Relaxed point defects in ZnMgSe2 (P-4m2)

Each is one defect in a periodic cell, named by the atoms that it adds and removes. Nearby atoms may have rearranged, and its site needn't be the most stable one. Unless it was free, the lattice is the bulk crystal's, which may come from another functional.

One Zn vacancy (Mg16Se32Zn15, net moment 2 μB), relaxed in r2SCAN+rVV10:
63
Lattice="0 0 -11.6341 -8.1594 8.1594 -5.817 16.3188 0 11.6341" pbc="T T T"
Se -2.044 4.098 -13.001
Zn -4.092 4.092 -11.634
Zn 0 4.063 -11.609
Se 0 2.012 -10.336
Se -4.105 6.129 -10.237
Se 0 6.129 -10.248
Mg -2.014 2.021 -8.784
Mg 2.014 2.021 -8.784
Mg -6.138 6.145 -8.668
Mg -2.051 6.109 -8.726
Mg 2.051 6.109 -8.726
Se 2.034 0 -7.213
Se 6.113 0 -7.191
Se -2.031 4.055 -7.214
Se 2.031 4.055 -7.214
Se 6.115 4.062 -7.184
Zn 0 0 -5.817
Zn 4.061 0 -5.815
Zn -4.067 4.067 -5.817
Zn 0 4.061 -5.819
Zn 4.067 4.067 -5.817
Zn 8.159 4.096 -5.792
Se -4.062 6.115 -4.451
Se 4.062 6.115 -4.451
Se 8.159 6.147 -4.519
Se 0 2.034 -4.421
Se 4.055 2.031 -4.42
Se 8.159 2.03 -4.431
Se 0 6.113 -4.444
Mg 6.145 6.138 -2.967
Mg 10.174 6.138 -2.967
Mg 2.021 2.014 -2.85
Mg 6.109 2.051 -2.909
Mg 10.21 2.051 -2.909
Mg -2.04 6.12 -2.909
Mg 2.04 6.12 -2.909
Se 6.129 0 -1.386
Se 10.19 0 -1.386
Se 2.044 4.098 -1.366
Se 6.129 4.105 -1.397
Se 10.19 4.105 -1.397
Se 2.012 0 -1.298
Se 14.307 0 -1.298
Zn 4.063 0 -0.025
Zn 8.159 0 0.011
Zn 12.256 0 -0.025
Zn 4.092 4.092 0
Zn 8.159 4.098 -0.002
Se 4.098 2.044 1.366
Se 8.159 2.046 1.374
Se 12.221 2.044 1.366
Se 4.105 6.129 1.397
Se 8.159 6.125 1.396
Mg 6.12 2.04 2.909
Mg 10.199 2.04 2.909
Mg 6.138 6.145 2.967
Se 10.205 0 4.444
Se 14.284 0 4.421
Se 10.204 4.062 4.451
Zn 8.159 0 5.806
Zn 12.258 0 5.819
Se 12.264 2.031 7.214
Mg 14.297 2.014 8.784
